Relaxed structures: Fm-3m Pt(100) on Pnma BaCeO3(010)

5 cells of Pt(100) on 1 of BaCeO3(010), with [031] along [100]; the film is strained by +0.2% and −0.2% in the plane and +0.1% along its normal. The learned potential PET-MAD placed the film on the substrate, for up to three pairs of terminations. DFT then relaxed up to 6 Å on each side of the interface, with the rest of the substrate held and the rest of the film rigid, and the same atoms of each slab alone.

The interface (10 Ba, 10 Ce, 30 O and 30 Pt atoms), relaxed in r2SCAN+rVV10:
80
Lattice="6.2092 0 0 0 6.2326 0 0 0 46.08" pbc="T T F"
Ba 5.971 3.268 7.126
O 3.321 3.578 7.085
O 0.221 5.765 7.085
Ba 2.868 6.078 7.129
O 4.304 1.198 8.838
O 1.199 1.917 8.84
Ce 6.197 0.03 9.182
Ce 3.092 3.086 9.182
O 5.048 4.304 9.444
O 1.945 5.045 9.446
O 6.076 0.482 11.404
O 2.976 2.635 11.405
Ba 0.153 3.139 11.436
Ba 3.259 6.213 11.438
O 4.842 4.493 13.242
O 1.737 4.856 13.242
Ce 0 0 13.615
Ce 3.105 3.116 13.615
O 4.472 1.377 13.988
O 1.368 1.74 13.988
Ba 2.965 0.041 15.806
Ba 6.07 3.075 15.806
O 3.206 3.612 15.806
O 0.101 5.737 15.806
O 4.472 1.377 17.624
O 1.368 1.74 17.624
Ce 0 0 17.997
Ce 3.105 3.116 17.997
O 4.842 4.493 18.371
O 1.737 4.856 18.371
O 6.108 0.496 20.189
O 3.003 2.62 20.189
Ba 0.14 3.158 20.189
Ba 3.244 6.191 20.189
O 4.842 4.493 22.007
O 1.737 4.856 22.007
Ce 6.208 0.003 22.38
Ce 3.108 3.112 22.374
O 4.473 1.383 22.697
O 1.376 1.732 22.702
Ba 2.951 0.02 24.543
Ba 6.081 3.089 24.562
O 3.21 3.617 24.61
O 0.086 5.726 24.6
O 4.552 1.411 26.126
O 1.458 1.657 26.127
Ce 6.186 0.076 26.728
Ce 3.104 3.016 26.705
O 1.879 4.977 27.024
O 5.077 4.282 27.052
Pt 5.45 3.927 29.035
Pt 1.809 5.213 29.053
Pt 4.227 0.256 29.348
Pt 0.489 1.466 29.336
Pt 2.948 2.678 29.431
Pt 2.303 0.789 31.246
Pt 4.858 2.143 31.241
Pt 1.055 3.416 31.187
Pt 3.575 4.605 31.213
Pt 6.064 5.801 31.191
Pt 4.191 0.237 33.168
Pt 0.468 1.486 33.172
Pt 2.943 2.731 33.152
Pt 5.431 3.979 33.181
Pt 1.698 5.216 33.188
Pt 2.327 0.859 35.124
Pt 4.811 2.106 35.124
Pt 1.086 3.352 35.124
Pt 3.569 4.599 35.124
Pt 6.053 5.846 35.124
Pt 4.19 0.235 37.086
Pt 0.465 1.482 37.086
Pt 2.949 2.728 37.086
Pt 5.432 3.975 37.086
Pt 1.707 5.221 37.086
Pt 2.326 0.859 38.999
Pt 4.81 2.106 38.999
Pt 1.084 3.352 38.999
Pt 3.568 4.599 38.999
Pt 6.052 5.845 38.999

The slab of Pnma BaCeO3(010) alone (10 Ba, 10 Ce and 30 O atoms), relaxed in r2SCAN+rVV10:
50
Lattice="6.2092 0 0 0 6.2326 0 0 0 33.6" pbc="T T F"
Ba 5.971 3.268 7.012
O 3.321 3.578 6.971
O 0.221 5.765 6.971
Ba 2.868 6.078 7.014
O 4.304 1.198 8.724
O 1.199 1.917 8.725
Ce 6.197 0.03 9.068
Ce 3.092 3.086 9.067
O 5.048 4.304 9.33
O 1.945 5.045 9.332
O 6.076 0.482 11.29
O 2.976 2.635 11.291
Ba 0.153 3.139 11.322
Ba 3.259 6.213 11.324
O 4.842 4.493 13.127
O 1.737 4.856 13.127
Ce 0 0 13.501
Ce 3.105 3.116 13.501
O 4.472 1.377 13.874
O 1.368 1.74 13.874
Ba 2.965 0.041 15.692
Ba 6.07 3.075 15.692
O 3.206 3.612 15.692
O 0.101 5.737 15.692
O 4.472 1.377 17.51
O 1.368 1.74 17.51
Ce 0 0 17.883
Ce 3.105 3.116 17.883
O 4.842 4.493 18.256
O 1.737 4.856 18.256
O 6.108 0.496 20.074
O 3.003 2.62 20.074
Ba 0.14 3.158 20.074
Ba 3.244 6.191 20.074
O 4.842 4.493 21.892
O 1.737 4.856 21.892
Ce 0.008 0.017 22.251
Ce 3.113 3.099 22.251
O 4.439 1.343 22.593
O 1.335 1.772 22.597
Ba 3.061 0.006 24.54
Ba 6.164 3.112 24.541
O 3.127 3.501 24.482
O 0.013 5.848 24.483
O 1.54 1.546 26.264
O 4.645 1.568 26.265
Ce 3.078 3.143 26.595
Ce 6.182 6.207 26.595
O 1.5 4.64 26.666
O 4.605 4.708 26.674

The strained slab of Fm-3m Pt(100) alone (30 Pt atoms), relaxed in r2SCAN+rVV10:
30
Lattice="6.2092 0 0 0 6.2326 0 0 0 23.04" pbc="T T F"
Pt 4.156 0.207 6.667
Pt 0.43 1.454 6.667
Pt 2.913 2.701 6.667
Pt 5.398 3.947 6.667
Pt 1.673 5.194 6.667
Pt 2.293 0.828 8.577
Pt 4.777 2.075 8.577
Pt 1.051 3.321 8.578
Pt 3.535 4.568 8.578
Pt 6.019 5.815 8.578
Pt 4.155 0.205 10.539
Pt 0.429 1.451 10.539
Pt 2.913 2.697 10.539
Pt 5.397 3.944 10.539
Pt 1.671 5.19 10.539
Pt 2.294 0.828 12.498
Pt 4.778 2.075 12.498
Pt 1.052 3.321 12.498
Pt 3.536 4.568 12.498
Pt 6.019 5.814 12.498
Pt 4.157 0.204 14.46
Pt 0.432 1.45 14.46
Pt 2.915 2.697 14.46
Pt 5.399 3.943 14.46
Pt 1.673 5.19 14.46
Pt 2.293 0.828 16.373
Pt 4.777 2.075 16.373
Pt 1.051 3.321 16.373
Pt 3.535 4.568 16.373
Pt 6.018 5.814 16.373

The interface (10 Ba, 10 Ce, 30 O and 30 Pt atoms), relaxed in r2SCAN+rVV10:
80
Lattice="6.2092 0 0 0 6.2326 0 0 0 46.08" pbc="T T F"
Ce 3.08 3.145 7.147
O 1.5 4.64 7.137
O 4.603 4.708 7.13
Ce 6.184 6.206 7.149
O 1.541 1.547 7.505
O 4.648 1.566 7.503
Ba 3.062 0.01 9.199
Ba 6.165 3.111 9.196
O 3.13 3.499 9.295
O 0.017 5.848 9.295
O 4.423 1.337 11.175
O 1.32 1.777 11.172
Ce 0 0 11.49
Ce 3.105 3.116 11.49
O 4.842 4.493 11.863
O 1.737 4.856 11.863
O 6.108 0.496 13.681
O 3.003 2.62 13.681
Ba 0.14 3.158 13.681
Ba 3.244 6.191 13.681
O 4.842 4.493 15.499
O 1.737 4.856 15.499
Ce 0 0 15.872
Ce 3.105 3.116 15.872
O 4.472 1.377 16.245
O 1.368 1.74 16.245
Ba 2.965 0.041 18.063
Ba 6.07 3.075 18.063
O 3.206 3.612 18.063
O 0.101 5.737 18.063
O 4.472 1.377 19.881
O 1.368 1.74 19.881
Ce 0 0 20.255
Ce 3.105 3.116 20.255
O 4.842 4.493 20.628
O 1.737 4.856 20.628
Ba 0.121 3.143 22.428
Ba 3.23 6.201 22.43
O 6.165 0.475 22.45
O 2.993 2.636 22.45
O 4.769 4.58 24.215
O 1.677 4.774 24.293
Ce 3.119 3.122 24.642
Ce 0.028 6.218 24.646
O 4.597 1.481 24.873
O 1.494 1.63 24.99
Ba 6.079 3.094 26.609
Ba 3.16 6.232 26.595
O 3.301 3.618 26.85
O 6.067 5.718 26.849
Pt 3.388 3.898 28.915
Pt 5.957 5.445 28.91
Pt 4.673 1.549 29.305
Pt 2.185 0.341 29.382
Pt 0.962 2.749 29.374
Pt 5.292 3.491 31.106
Pt 1.576 4.659 31.137
Pt 4.07 5.828 31.106
Pt 0.277 0.881 31.225
Pt 2.871 2.208 31.227
Pt 2.197 0.282 33.112
Pt 4.68 1.542 33.135
Pt 0.955 2.801 33.113
Pt 3.45 4.042 33.13
Pt 5.912 5.275 33.129
Pt 0.334 0.918 35.078
Pt 2.817 2.165 35.078
Pt 5.301 3.411 35.078
Pt 1.576 4.658 35.078
Pt 4.059 5.904 35.078
Pt 2.197 0.294 37.04
Pt 4.681 1.54 37.04
Pt 0.955 2.787 37.04
Pt 3.439 4.033 37.04
Pt 5.922 5.28 37.04
Pt 0.333 0.918 38.953
Pt 2.816 2.165 38.953
Pt 5.3 3.411 38.953
Pt 1.575 4.658 38.953
Pt 4.058 5.904 38.953

The slab of Pnma BaCeO3(010) alone (10 Ba, 10 Ce and 30 O atoms), relaxed in r2SCAN+rVV10:
50
Lattice="6.2092 0 0 0 6.2326 0 0 0 33.6" pbc="T T F"
Ce 3.08 3.145 6.99
O 1.5 4.64 6.98
O 4.603 4.708 6.973
Ce 6.184 6.206 6.991
O 1.541 1.547 7.347
O 4.648 1.566 7.345
Ba 3.062 0.01 9.041
Ba 6.165 3.111 9.038
O 3.13 3.499 9.138
O 0.017 5.848 9.138
O 4.423 1.337 11.018
O 1.32 1.777 11.015
Ce 0 0 11.332
Ce 3.105 3.116 11.332
O 4.842 4.493 11.705
O 1.737 4.856 11.705
O 6.108 0.496 13.523
O 3.003 2.62 13.523
Ba 0.14 3.158 13.523
Ba 3.244 6.191 13.523
O 4.842 4.493 15.341
O 1.737 4.856 15.341
Ce 0 0 15.715
Ce 3.105 3.116 15.715
O 4.472 1.377 16.088
O 1.368 1.74 16.088
Ba 2.965 0.041 17.906
Ba 6.07 3.075 17.906
O 3.206 3.612 17.906
O 0.101 5.737 17.906
O 4.472 1.377 19.724
O 1.368 1.74 19.724
Ce 0 0 20.097
Ce 3.105 3.116 20.097
O 4.842 4.493 20.47
O 1.737 4.856 20.47
O 6.091 0.466 22.299
O 2.988 2.651 22.299
Ba 0.154 3.145 22.283
Ba 3.26 6.203 22.283
O 5.004 4.335 24.246
O 1.9 5.015 24.246
Ce 6.189 0.025 24.516
Ce 3.084 3.092 24.516
O 4.298 1.213 24.825
O 1.193 1.905 24.824
Ba 5.968 3.253 26.53
Ba 2.865 6.095 26.53
O 3.295 3.564 26.615
O 0.19 5.786 26.615
